Relaxed structures from a DFT study of CH3CH2CH2 adsorbed on Si-terminated tetragonal MoSi2(112)

They can include metastable forms and reference structures, such as a clean host or a free molecule. Learned potentials proposed many of the starting structures, and made any amorphous part.

A slab (C3H7Mo24Si60), relaxed in rev-vdW-DF2 with the first 48 atoms held:
94
Lattice="12.8556 0 0 -3.222 9.6417 0 0 0 27.5" pbc="T T F"
Si 3.178 3.18 6
Si 9.606 3.18 6
Si -0.039 6.394 6
Si 6.389 6.394 6
Si 3.172 9.608 6
Si 9.6 9.608 6
Si 5.609 2.397 6.673
Si 12.036 2.397 6.673
Si 2.392 5.611 6.673
Si 8.82 5.611 6.673
Si -0.825 8.825 6.673
Si 5.603 8.825 6.673
Mo 1.581 1.583 7.321
Mo 8.009 1.583 7.321
Mo 4.793 4.797 7.321
Mo 11.22 4.797 7.321
Mo 1.576 8.011 7.321
Mo 8.004 8.011 7.321
Si 3.982 0.769 7.968
Si 10.41 0.769 7.968
Si 0.765 3.983 7.968
Si 7.193 3.983 7.968
Si 3.977 7.197 7.968
Si 10.404 7.197 7.968
Si 3.196 3.199 8.641
Si 9.624 3.199 8.641
Si -0.02 6.413 8.641
Si 6.407 6.413 8.641
Si 3.191 9.627 8.641
Si 9.619 9.627 8.641
Mo 5.597 2.385 9.289
Mo 12.024 2.385 9.289
Mo 2.38 5.599 9.289
Mo 8.808 5.599 9.289
Mo -0.836 8.813 9.289
Mo 5.591 8.813 9.289
Si 1.57 1.571 9.937
Si 7.997 1.571 9.937
Si 4.781 4.785 9.937
Si 11.209 4.785 9.937
Si 1.564 7.999 9.937
Si 7.992 7.999 9.937
Si 4 0.787 10.609
Si 10.428 0.787 10.609
Si 0.784 4.001 10.609
Si 7.212 4.001 10.609
Si 3.995 7.215 10.609
Si 10.423 7.215 10.609
Mo 3.191 3.191 11.26
Mo 9.613 3.195 11.259
Mo -0.028 6.403 11.262
Mo 6.401 6.406 11.264
Mo 3.184 9.617 11.26
Mo 9.62 9.615 11.254
Si 5.609 2.404 11.847
Si 12.041 2.401 11.845
Si 2.39 5.617 11.848
Si 8.815 5.621 11.844
Si -0.827 8.832 11.847
Si 5.609 8.828 11.87
Si 1.59 1.573 12.732
Si 8.027 1.558 12.744
Si 4.805 4.784 12.729
Si 11.228 4.782 12.722
Si 1.583 7.996 12.728
Si 8.001 8.012 12.761
Mo 10.451 0.799 13.145
Mo 4.026 0.806 13.166
Mo 0.806 4.021 13.174
Mo 7.235 4.024 13.175
Mo -2.413 7.233 13.165
Mo 4.013 7.232 13.166
Si 3.223 9.559 13.849
Si 3.22 3.145 13.857
Si 9.643 3.132 13.861
Si -0.002 6.36 13.86
Si 6.41 6.391 13.851
Si 9.638 9.583 13.852
Si -0.667 2.318 14.309
Si 5.841 2.282 14.314
Si 2.623 5.515 14.315
Si 9.028 5.511 14.307
Si -0.615 8.728 14.318
Si 5.815 8.735 14.498
H 8.357 8.054 16.093
C 5.662 8.888 16.405
H 4.854 9.626 16.559
H 10.524 0.625 16.709
H 5.288 7.921 16.786
C 8.034 8.272 17.124
C 6.928 9.324 17.149
H 7.688 7.323 17.566
H 8.92 8.603 17.685
H 6.664 9.557 18.195

A slab (C3H7Mo24Si60), relaxed in rev-vdW-DF2 with the first 48 atoms held:
94
Lattice="12.8556 0 0 -3.222 9.6417 0 0 0 27.5" pbc="T T F"
Si 3.178 3.18 6
Si 9.606 3.18 6
Si -0.039 6.394 6
Si 6.389 6.394 6
Si 3.172 9.608 6
Si 9.6 9.608 6
Si 5.609 2.397 6.673
Si 12.036 2.397 6.673
Si 2.392 5.611 6.673
Si 8.82 5.611 6.673
Si -0.825 8.825 6.673
Si 5.603 8.825 6.673
Mo 1.581 1.583 7.321
Mo 8.009 1.583 7.321
Mo 4.793 4.797 7.321
Mo 11.22 4.797 7.321
Mo 1.576 8.011 7.321
Mo 8.004 8.011 7.321
Si 3.982 0.769 7.968
Si 10.41 0.769 7.968
Si 0.765 3.983 7.968
Si 7.193 3.983 7.968
Si 3.977 7.197 7.968
Si 10.404 7.197 7.968
Si 3.196 3.199 8.641
Si 9.624 3.199 8.641
Si -0.02 6.413 8.641
Si 6.407 6.413 8.641
Si 3.191 9.627 8.641
Si 9.619 9.627 8.641
Mo 5.597 2.385 9.289
Mo 12.024 2.385 9.289
Mo 2.38 5.599 9.289
Mo 8.808 5.599 9.289
Mo -0.836 8.813 9.289
Mo 5.591 8.813 9.289
Si 1.57 1.571 9.937
Si 7.997 1.571 9.937
Si 4.781 4.785 9.937
Si 11.209 4.785 9.937
Si 1.564 7.999 9.937
Si 7.992 7.999 9.937
Si 4 0.787 10.609
Si 10.428 0.787 10.609
Si 0.784 4.001 10.609
Si 7.212 4.001 10.609
Si 3.995 7.215 10.609
Si 10.423 7.215 10.609
Mo 3.19 3.192 11.259
Mo 9.615 3.19 11.262
Mo -0.027 6.404 11.262
Mo 6.41 6.401 11.254
Mo 3.18 9.624 11.258
Mo 9.613 9.618 11.261
Si 5.605 2.406 11.846
Si 12.034 2.403 11.847
Si 8.816 5.619 11.848
Si -0.822 8.831 11.848
Si 5.609 8.829 11.844
Si 2.396 5.614 11.868
Si 1.592 1.569 12.73
Si 8.014 1.569 12.724
Si 11.229 4.784 12.728
Si 1.595 7.988 12.746
Si 8.012 8 12.735
Si 4.791 4.801 12.758
Mo 4.018 7.225 13.144
Mo 4.023 0.811 13.175
Mo 10.45 0.807 13.173
Mo 0.8 4.016 13.16
Mo 7.23 4.019 13.169
Mo -2.406 7.234 13.167
Si 3.201 3.177 13.836
Si 9.641 3.146 13.861
Si 0.018 6.348 13.855
Si 6.425 6.37 13.856
Si 3.21 9.566 13.859
Si 9.64 9.575 13.858
Si -0.599 2.308 14.315
Si 5.801 2.309 14.317
Si 9.03 5.516 14.318
Si -0.603 8.718 14.318
Si 5.747 8.751 14.309
Si 2.608 5.507 14.491
H 2.28 2.828 16.386
C 2.545 5.691 16.393
H 2.259 6.749 16.543
H 0.628 4.714 16.688
H 3.588 5.604 16.749
C 1.616 4.758 17.181
C 2.166 3.343 17.354
H 3.154 3.359 17.841
H 1.493 2.728 17.97
H 1.44 5.198 18.178

A slab (C3H7Mo24Si60), relaxed in rev-vdW-DF2 with the first 48 atoms held:
94
Lattice="12.8556 0 0 -3.222 9.6417 0 0 0 27.5" pbc="T T F"
Si 3.178 3.18 6
Si 9.606 3.18 6
Si -0.039 6.394 6
Si 6.389 6.394 6
Si 3.172 9.608 6
Si 9.6 9.608 6
Si 5.609 2.397 6.673
Si 12.036 2.397 6.673
Si 2.392 5.611 6.673
Si 8.82 5.611 6.673
Si -0.825 8.825 6.673
Si 5.603 8.825 6.673
Mo 1.581 1.583 7.321
Mo 8.009 1.583 7.321
Mo 4.793 4.797 7.321
Mo 11.22 4.797 7.321
Mo 1.576 8.011 7.321
Mo 8.004 8.011 7.321
Si 3.982 0.769 7.968
Si 10.41 0.769 7.968
Si 0.765 3.983 7.968
Si 7.193 3.983 7.968
Si 3.977 7.197 7.968
Si 10.404 7.197 7.968
Si 3.196 3.199 8.641
Si 9.624 3.199 8.641
Si -0.02 6.413 8.641
Si 6.407 6.413 8.641
Si 3.191 9.627 8.641
Si 9.619 9.627 8.641
Mo 5.597 2.385 9.289
Mo 12.024 2.385 9.289
Mo 2.38 5.599 9.289
Mo 8.808 5.599 9.289
Mo -0.836 8.813 9.289
Mo 5.591 8.813 9.289
Si 1.57 1.571 9.937
Si 7.997 1.571 9.937
Si 4.781 4.785 9.937
Si 11.209 4.785 9.937
Si 1.564 7.999 9.937
Si 7.992 7.999 9.937
Si 4 0.787 10.609
Si 10.428 0.787 10.609
Si 0.784 4.001 10.609
Si 7.212 4.001 10.609
Si 3.995 7.215 10.609
Si 10.423 7.215 10.609
Mo 3.19 3.19 11.264
Mo 9.626 3.187 11.254
Mo -0.026 6.404 11.261
Mo 6.396 6.41 11.258
Mo 3.185 9.619 11.262
Mo 9.61 9.618 11.262
Si 12.033 2.405 11.848
Si 2.394 5.617 11.847
Si 8.826 5.616 11.844
Si -0.828 8.832 11.847
Si 5.599 8.835 11.846
Si 5.614 2.4 11.866
Si 1.59 1.57 12.729
Si 4.811 4.775 12.743
Si 11.228 4.785 12.734
Si 1.588 7.997 12.727
Si 8.009 7.997 12.724
Si 8.004 1.584 12.765
Mo 7.234 4.014 13.142
Mo 4.017 0.803 13.16
Mo 10.447 0.805 13.169
Mo 0.811 4.02 13.167
Mo -2.411 7.234 13.173
Mo 4.018 7.238 13.174
Si 3.19 9.602 13.847
Si 3.236 3.134 13.858
Si 9.641 3.155 13.855
Si 0.001 6.36 13.858
Si 6.427 6.351 13.859
Si 9.637 9.573 13.861
Si -0.604 2.298 14.317
Si 2.613 5.504 14.316
Si 8.967 5.534 14.308
Si -0.599 8.73 14.312
Si 5.801 8.733 14.315
Si 5.818 2.311 14.481
C 5.812 2.391 16.387
H 6.875 2.36 16.691
H 5.444 3.4 16.651
H 5.377 0.312 16.8
H 3.955 1.349 16.77
C 5.007 1.308 17.105
C 5.074 1.437 18.627
H 6.112 1.363 18.984
H 4.676 2.409 18.958
H 4.489 0.647 19.121

A slab (C3H7Mo24Si60), relaxed in rev-vdW-DF2 with the first 48 atoms held:
94
Lattice="12.8556 0 0 -3.222 9.6417 0 0 0 27.5" pbc="T T F"
Si 3.178 3.18 6
Si 9.606 3.18 6
Si -0.039 6.394 6
Si 6.389 6.394 6
Si 3.172 9.608 6
Si 9.6 9.608 6
Si 5.609 2.397 6.673
Si 12.036 2.397 6.673
Si 2.392 5.611 6.673
Si 8.82 5.611 6.673
Si -0.825 8.825 6.673
Si 5.603 8.825 6.673
Mo 1.581 1.583 7.321
Mo 8.009 1.583 7.321
Mo 4.793 4.797 7.321
Mo 11.22 4.797 7.321
Mo 1.576 8.011 7.321
Mo 8.004 8.011 7.321
Si 3.982 0.769 7.968
Si 10.41 0.769 7.968
Si 0.765 3.983 7.968
Si 7.193 3.983 7.968
Si 3.977 7.197 7.968
Si 10.404 7.197 7.968
Si 3.196 3.199 8.641
Si 9.624 3.199 8.641
Si -0.02 6.413 8.641
Si 6.407 6.413 8.641
Si 3.191 9.627 8.641
Si 9.619 9.627 8.641
Mo 5.597 2.385 9.289
Mo 12.024 2.385 9.289
Mo 2.38 5.599 9.289
Mo 8.808 5.599 9.289
Mo -0.836 8.813 9.289
Mo 5.591 8.813 9.289
Si 1.57 1.571 9.937
Si 7.997 1.571 9.937
Si 4.781 4.785 9.937
Si 11.209 4.785 9.937
Si 1.564 7.999 9.937
Si 7.992 7.999 9.937
Si 4 0.787 10.609
Si 10.428 0.787 10.609
Si 0.784 4.001 10.609
Si 7.212 4.001 10.609
Si 3.995 7.215 10.609
Si 10.423 7.215 10.609
Mo 3.188 3.191 11.256
Mo 9.617 3.19 11.262
Mo -0.026 6.403 11.264
Mo 6.409 6.401 11.255
Mo 3.18 9.624 11.256
Mo 9.612 9.618 11.261
Si 5.605 2.408 11.846
Si 12.033 2.405 11.847
Si 8.816 5.618 11.848
Si -0.822 8.829 11.843
Si 5.609 8.83 11.844
Si 2.401 5.613 11.866
Si 1.591 1.57 12.725
Si 8.013 1.572 12.726
Si 11.231 4.787 12.731
Si 1.595 7.994 12.742
Si 8.011 8 12.734
Si 4.782 4.796 12.777
Mo 4.016 7.229 13.145
Mo 4.022 0.809 13.17
Mo 10.45 0.807 13.174
Mo 0.804 4.017 13.167
Mo 7.23 4.018 13.168
Mo -2.406 7.234 13.168
Si 3.193 3.181 13.836
Si 9.642 3.15 13.859
Si 0.024 6.361 13.858
Si 6.423 6.373 13.855
Si 3.209 9.577 13.854
Si 9.637 9.579 13.856
Si -0.602 2.312 14.316
Si 5.776 2.328 14.319
Si 9.023 5.52 14.319
Si -0.64 8.747 14.31
Si 5.738 8.759 14.31
Si 2.567 5.559 14.499
H 1.752 8.158 16.058
C 2.645 5.49 16.419
H 3.378 4.689 16.627
H 3.985 7.169 16.692
H 1.667 5.124 16.778
C 3.051 6.779 17.138
C 1.975 7.86 17.096
H 1.035 7.502 17.545
H 2.288 8.764 17.639
H 3.29 6.54 18.189

A slab (C3H7Mo24Si60), relaxed in rev-vdW-DF2 with the first 48 atoms held:
94
Lattice="12.8556 0 0 -3.222 9.6417 0 0 0 27.5" pbc="T T F"
Si 3.178 3.18 6
Si 9.606 3.18 6
Si -0.039 6.394 6
Si 6.389 6.394 6
Si 3.172 9.608 6
Si 9.6 9.608 6
Si 5.609 2.397 6.673
Si 12.036 2.397 6.673
Si 2.392 5.611 6.673
Si 8.82 5.611 6.673
Si -0.825 8.825 6.673
Si 5.603 8.825 6.673
Mo 1.581 1.583 7.321
Mo 8.009 1.583 7.321
Mo 4.793 4.797 7.321
Mo 11.22 4.797 7.321
Mo 1.576 8.011 7.321
Mo 8.004 8.011 7.321
Si 3.982 0.769 7.968
Si 10.41 0.769 7.968
Si 0.765 3.983 7.968
Si 7.193 3.983 7.968
Si 3.977 7.197 7.968
Si 10.404 7.197 7.968
Si 3.196 3.199 8.641
Si 9.624 3.199 8.641
Si -0.02 6.413 8.641
Si 6.407 6.413 8.641
Si 3.191 9.627 8.641
Si 9.619 9.627 8.641
Mo 5.597 2.385 9.289
Mo 12.024 2.385 9.289
Mo 2.38 5.599 9.289
Mo 8.808 5.599 9.289
Mo -0.836 8.813 9.289
Mo 5.591 8.813 9.289
Si 1.57 1.571 9.937
Si 7.997 1.571 9.937
Si 4.781 4.785 9.937
Si 11.209 4.785 9.937
Si 1.564 7.999 9.937
Si 7.992 7.999 9.937
Si 4 0.787 10.609
Si 10.428 0.787 10.609
Si 0.784 4.001 10.609
Si 7.212 4.001 10.609
Si 3.995 7.215 10.609
Si 10.423 7.215 10.609
Mo 3.197 3.187 11.254
Mo 9.618 3.19 11.265
Mo -0.031 6.41 11.255
Mo 6.402 6.404 11.26
Mo 3.183 9.618 11.262
Mo 9.612 9.62 11.258
Si 5.605 2.405 11.848
Si 2.398 5.615 11.845
Si 8.822 5.616 11.844
Si -0.827 8.835 11.846
Si 5.6 8.832 11.848
Si 12.044 2.399 11.868
Si 8.019 1.571 12.732
Si 4.799 4.785 12.736
Si 11.24 4.78 12.746
Si 1.581 8 12.724
Si 8.014 7.998 12.725
Si 1.575 1.586 12.767
Mo 0.804 4.015 13.146
Mo 4.019 0.805 13.169
Mo 10.446 0.801 13.162
Mo 7.238 4.02 13.167
Mo -2.41 7.239 13.17
Mo 4.017 7.234 13.174
Si 0.002 6.365 13.849
Si 9.616 9.61 13.837
Si 9.668 3.142 13.858
Si 3.212 3.159 13.855
Si 6.427 6.364 13.855
Si 3.209 9.575 13.86
Si 5.818 2.303 14.318
Si 2.528 5.543 14.313
Si 9.014 5.527 14.311
Si 5.823 8.737 14.317
Si -0.65 8.751 14.319
Si -0.634 2.324 14.502
H -1.291 4.98 16.051
C -0.633 2.226 16.422
H 12.011 1.169 16.658
H 0.406 2.431 16.741
H 10.222 2.975 16.798
C -1.256 4.621 17.092
C 11.248 3.138 17.177
H -0.239 4.809 17.472
H 10.898 5.233 17.678
H 11.23 2.827 18.236
